Relaxed structures from a DFT study of Sc(acac) adsorbed on Al/Sc-terminated Al3Sc(111)

They can include metastable forms and reference structures, such as a clean host or a free molecule. Learned potentials proposed many of the starting structures, and made any amorphous part.

A slab (Al48C5H7O2Sc17), relaxed in rev-vdW-DF2 with the first 32 atoms held:
79
Lattice="11.5808 0 0 -5.7904 10.0292 0 0 0 27.5" pbc="T T F"
Sc 0 0 6
Al 2.895 0 6
Sc 5.79 0 6
Al 8.686 0 6
Al -1.448 2.507 6
Al 1.448 2.507 6
Al 4.343 2.507 6
Al 7.238 2.507 6
Sc -2.895 5.015 6
Al 0 5.015 6
Sc 2.895 5.015 6
Al 5.79 5.015 6
Al -4.343 7.522 6
Al -1.448 7.522 6
Al 1.448 7.522 6
Al 4.343 7.522 6
Al 1.448 0.836 8.364
Al 4.343 0.836 8.364
Al 7.238 0.836 8.364
Al 10.133 0.836 8.364
Sc 0 3.343 8.364
Al 2.895 3.343 8.364
Sc 5.79 3.343 8.364
Al 8.686 3.343 8.364
Al -1.448 5.85 8.364
Al 1.448 5.85 8.364
Al 4.343 5.85 8.364
Al 7.238 5.85 8.364
Sc -2.895 8.358 8.364
Al 0 8.358 8.364
Sc 2.895 8.358 8.364
Al 5.79 8.358 8.364
Sc 2.88 1.659 10.691
Sc 8.677 1.677 10.733
Sc -0.002 6.688 10.707
Sc 5.793 6.707 10.69
Al -0.01 1.712 10.773
Al 5.788 1.696 10.758
Al -1.418 4.168 10.775
Al 1.441 4.177 10.817
Al 4.334 4.184 10.769
Al 7.216 4.169 10.756
Al -2.888 6.719 10.766
Al 2.893 6.693 10.816
Al -4.321 9.182 10.762
Al -1.472 9.172 10.766
Al 1.472 9.174 10.774
Al 4.303 9.183 10.773
Al 5.839 5.115 13.05
Sc 5.792 0.001 13.078
Sc 11.577 0.003 13.058
Al 4.28 2.417 13.057
Sc -2.895 5.013 13.079
Al -1.428 2.527 13.248
Al 1.396 2.488 13.211
Al -0.007 4.987 13.216
Al 1.469 7.544 13.213
Al -4.316 7.554 13.239
Al 4.335 7.579 13.207
Al -2.909 9.99 13.238
Al 2.889 10.004 13.248
Al 7.249 2.501 13.252
Al -1.451 7.524 13.259
Sc 2.973 4.971 13.361
Sc 5.304 3.638 15.319
O 3.477 4.702 15.558
H 0.889 5.181 16.036
H 1.759 6.714 16.01
C 1.624 5.787 16.6
C 2.916 5.056 16.701
O 5.427 3.629 17.296
H 1.212 6.038 17.584
C 3.471 4.785 17.962
C 4.663 4.113 18.237
H 2.902 5.144 18.818
C 5.142 3.905 19.641
H 5.263 2.828 19.835
H 6.137 4.362 19.764
H 4.456 4.331 20.381

A slab (Al48C5H7O2Sc17), relaxed in rev-vdW-DF2 with the first 32 atoms held:
79
Lattice="11.5808 0 0 -5.7904 10.0292 0 0 0 27.5" pbc="T T F"
Sc 0 0 6
Al 2.895 0 6
Sc 5.79 0 6
Al 8.686 0 6
Al -1.448 2.507 6
Al 1.448 2.507 6
Al 4.343 2.507 6
Al 7.238 2.507 6
Sc -2.895 5.015 6
Al 0 5.015 6
Sc 2.895 5.015 6
Al 5.79 5.015 6
Al -4.343 7.522 6
Al -1.448 7.522 6
Al 1.448 7.522 6
Al 4.343 7.522 6
Al 1.448 0.836 8.364
Al 4.343 0.836 8.364
Al 7.238 0.836 8.364
Al 10.133 0.836 8.364
Sc 0 3.343 8.364
Al 2.895 3.343 8.364
Sc 5.79 3.343 8.364
Al 8.686 3.343 8.364
Al -1.448 5.85 8.364
Al 1.448 5.85 8.364
Al 4.343 5.85 8.364
Al 7.238 5.85 8.364
Sc -2.895 8.358 8.364
Al 0 8.358 8.364
Sc 2.895 8.358 8.364
Al 5.79 8.358 8.364
Sc 2.899 1.676 10.694
Sc 8.682 1.673 10.715
Al -1.437 4.192 10.748
Sc -0.014 6.694 10.705
Sc 5.788 6.68 10.694
Al 1.441 9.177 10.748
Al 0.011 1.671 10.787
Al 5.784 1.704 10.778
Al 1.407 4.162 10.771
Al 4.364 4.166 10.759
Al 7.206 4.168 10.778
Al -2.907 6.724 10.79
Al 2.89 6.73 10.771
Al -4.351 9.198 10.816
Al -1.486 9.185 10.79
Al 4.348 9.183 10.787
Al -1.33 2.658 13.039
Sc 2.896 5.014 13.047
Al 2.823 9.852 13.039
Sc 5.79 0.007 13.097
Sc 8.679 5.011 13.097
Al 1.49 2.541 13.224
Al 4.342 2.526 13.233
Al 7.175 2.544 13.235
Al 5.774 5.005 13.233
Al -4.346 7.543 13.215
Al 4.335 7.468 13.225
Al -2.915 10.021 13.215
Sc 11.478 0.059 13.348
Al 0.015 5.046 13.254
Al -1.48 7.541 13.265
Al 1.428 7.493 13.254
Sc 9.098 1.434 15.235
O 10.933 0.377 15.521
H -4.739 8.411 16.022
H -3.858 9.936 16.018
C -4.598 9.348 16.596
C 11.489 0.061 16.675
O 8.98 1.512 17.213
H -4.188 9.113 17.585
C 10.939 0.388 17.925
C 9.751 1.077 18.171
H 11.51 0.065 18.795
C 9.283 1.362 19.566
H 8.287 0.919 19.719
H 9.17 2.449 19.702
H 9.973 0.973 20.323

A slab (Al48C5H7O2Sc17), relaxed in rev-vdW-DF2 with the first 32 atoms held:
79
Lattice="11.5808 0 0 -5.7904 10.0292 0 0 0 27.5" pbc="T T F"
Sc 0 0 6
Al 2.895 0 6
Sc 5.79 0 6
Al 8.686 0 6
Al -1.448 2.507 6
Al 1.448 2.507 6
Al 4.343 2.507 6
Al 7.238 2.507 6
Sc -2.895 5.015 6
Al 0 5.015 6
Sc 2.895 5.015 6
Al 5.79 5.015 6
Al -4.343 7.522 6
Al -1.448 7.522 6
Al 1.448 7.522 6
Al 4.343 7.522 6
Al 1.448 0.836 8.364
Al 4.343 0.836 8.364
Al 7.238 0.836 8.364
Al 10.133 0.836 8.364
Sc 0 3.343 8.364
Al 2.895 3.343 8.364
Sc 5.79 3.343 8.364
Al 8.686 3.343 8.364
Al -1.448 5.85 8.364
Al 1.448 5.85 8.364
Al 4.343 5.85 8.364
Al 7.238 5.85 8.364
Sc -2.895 8.358 8.364
Al 0 8.358 8.364
Sc 2.895 8.358 8.364
Al 5.79 8.358 8.364
Sc 8.688 1.65 10.683
Sc 2.894 1.684 10.749
Al 4.346 4.153 10.742
Al -2.89 6.672 10.75
Sc 0.014 6.684 10.693
Sc 5.772 6.656 10.75
Al -4.344 9.216 10.719
Al -0.013 1.72 10.785
Al 5.796 1.689 10.757
Al -1.466 4.175 10.821
Al 1.391 4.157 10.767
Al 2.892 6.709 10.755
Al -1.492 9.175 10.772
Al 1.475 9.173 10.761
Al 4.304 9.176 10.772
Al 7.215 4.158 10.852
Al -4.347 7.656 12.914
Sc 2.874 5.012 13.031
Sc -0.002 0.028 13.09
Al 7.242 2.44 13.132
Al -1.345 7.518 13.096
Sc -0.006 10.022 13.068
Al -1.469 2.549 13.248
Al 4.382 2.555 13.233
Al -0.009 4.994 13.234
Al 1.477 7.535 13.234
Al 4.295 7.52 13.226
Al 2.909 0.056 13.284
Al 1.401 2.535 13.262
Al 2.892 10.008 13.252
Al 5.731 4.99 13.37
Sc 8.568 5.139 13.402
C 6.803 5.24 15.415
O 8.1 5.838 15.366
Sc -3.083 7.81 15.376
H 7.688 3.281 15.793
C 5.714 6.089 15.95
H 5.939 3.365 16.117
H 4.781 5.548 16.126
C 6.884 3.925 16.184
O 6.843 8.156 16.303
C 5.746 7.388 16.38
H 4.285 8.954 16.382
H 3.684 7.403 17.036
C 4.556 8.069 16.985
H 7.094 4.135 17.248
H 4.8 8.43 17.996

A slab (Al48C5H7O2Sc17), relaxed in rev-vdW-DF2 with the first 32 atoms held:
79
Lattice="11.5808 0 0 -5.7904 10.0292 0 0 0 27.5" pbc="T T F"
Sc 0 0 6
Al 2.895 0 6
Sc 5.79 0 6
Al 8.686 0 6
Al -1.448 2.507 6
Al 1.448 2.507 6
Al 4.343 2.507 6
Al 7.238 2.507 6
Sc -2.895 5.015 6
Al 0 5.015 6
Sc 2.895 5.015 6
Al 5.79 5.015 6
Al -4.343 7.522 6
Al -1.448 7.522 6
Al 1.448 7.522 6
Al 4.343 7.522 6
Al 1.448 0.836 8.364
Al 4.343 0.836 8.364
Al 7.238 0.836 8.364
Al 10.133 0.836 8.364
Sc 0 3.343 8.364
Al 2.895 3.343 8.364
Sc 5.79 3.343 8.364
Al 8.686 3.343 8.364
Al -1.448 5.85 8.364
Al 1.448 5.85 8.364
Al 4.343 5.85 8.364
Al 7.238 5.85 8.364
Sc -2.895 8.358 8.364
Al 0 8.358 8.364
Sc 2.895 8.358 8.364
Al 5.79 8.358 8.364
Sc 2.887 1.692 10.69
Sc 8.681 1.674 10.706
Sc 0.012 6.673 10.69
Sc 5.792 6.693 10.733
Al -0.013 1.706 10.768
Al 5.787 1.678 10.813
Al -1.431 4.158 10.763
Al 1.418 4.164 10.767
Al 4.373 4.171 10.768
Al 7.204 4.159 10.778
Al -2.899 6.713 10.759
Al 2.9 6.726 10.773
Al -4.328 9.184 10.759
Al -1.446 9.198 10.767
Al 1.445 9.196 10.81
Al 4.302 9.182 10.783
Al 2.836 0.104 13.051
Sc 2.896 5.018 13.058
Sc 8.682 5.015 13.078
Al -1.377 7.417 13.064
Sc 5.789 10.027 13.083
Al 1.421 2.535 13.239
Al 7.218 2.519 13.223
Al 4.351 2.565 13.2
Al 0.001 4.968 13.223
Al 5.788 4.994 13.25
Al 1.499 7.513 13.199
Al 2.887 10.005 13.217
Al -1.445 2.518 13.255
Al 4.325 7.532 13.264
Al 7.23 7.523 13.252
Sc -0.079 9.987 13.357
Sc -2.413 8.658 15.318
O -0.58 9.711 15.56
H 6.949 1.671 16.016
H 7.805 0.132 16.051
C 7.072 0.745 16.608
C 5.774 0.024 16.704
O -2.537 8.64 17.295
H 7.481 0.994 17.594
C -0.573 9.78 17.964
C -1.769 9.114 18.237
H 5.79 0.1 18.822
C -2.246 8.898 19.64
H -2.359 7.819 19.831
H -3.243 9.348 19.766
H -1.561 9.325 20.382

A slab (Al48C5H7O2Sc17), relaxed in rev-vdW-DF2 with the first 32 atoms held:
79
Lattice="11.5808 0 0 -5.7904 10.0292 0 0 0 27.5" pbc="T T F"
Sc 0 0 6
Al 2.895 0 6
Sc 5.79 0 6
Al 8.686 0 6
Al -1.448 2.507 6
Al 1.448 2.507 6
Al 4.343 2.507 6
Al 7.238 2.507 6
Sc -2.895 5.015 6
Al 0 5.015 6
Sc 2.895 5.015 6
Al 5.79 5.015 6
Al -4.343 7.522 6
Al -1.448 7.522 6
Al 1.448 7.522 6
Al 4.343 7.522 6
Al 1.448 0.836 8.364
Al 4.343 0.836 8.364
Al 7.238 0.836 8.364
Al 10.133 0.836 8.364
Sc 0 3.343 8.364
Al 2.895 3.343 8.364
Sc 5.79 3.343 8.364
Al 8.686 3.343 8.364
Al -1.448 5.85 8.364
Al 1.448 5.85 8.364
Al 4.343 5.85 8.364
Al 7.238 5.85 8.364
Sc -2.895 8.358 8.364
Al 0 8.358 8.364
Sc 2.895 8.358 8.364
Al 5.79 8.358 8.364
Sc 8.721 1.667 10.671
Al 4.339 4.202 10.718
Sc 0.005 6.668 10.686
Al -4.337 9.172 10.736
Al 0.012 1.695 10.758
Sc 2.906 1.655 10.789
Al 5.792 1.682 10.792
Al -1.412 4.159 10.765
Al 1.416 4.163 10.753
Al 7.214 4.171 10.751
Al -2.893 6.7 10.768
Al 2.88 6.749 10.759
Sc 5.784 6.686 10.77
Al -1.465 9.171 10.824
Al 1.427 9.2 10.795
Al 4.303 9.17 10.765
Al 7.385 2.454 13.011
Sc 2.865 5.077 13.029
Sc 5.789 10.024 13.036
Al 4.244 2.652 13.109
Sc 8.665 4.989 13.072
Al -1.452 7.423 13.126
Al -1.41 2.517 13.238
Al 1.386 2.553 13.198
Al 1.442 7.554 13.199
Al 2.91 9.991 13.193
Sc 5.702 0.059 13.298
Al -0.025 4.998 13.263
Al 5.767 5.051 13.297
Al -4.316 7.55 13.26
Al 4.301 7.558 13.268
Al -2.923 9.921 13.277
O 4.564 1.82 14.8
C 4.071 0.475 15.134
Sc 6.148 2.92 15.375
C -0.591 9.703 15.691
H 2.093 1.203 15.752
H -0.762 8.625 15.754
C 2.921 0.588 16.137
C 6.332 0.144 16.33
H -3.263 9.615 16.366
H 2.566 9.483 16.455
O 6.585 1.433 16.556
H 1.348 8.188 16.642
C 1.577 9.235 16.875
H 3.296 1.037 17.075
H 1.643 9.366 17.967
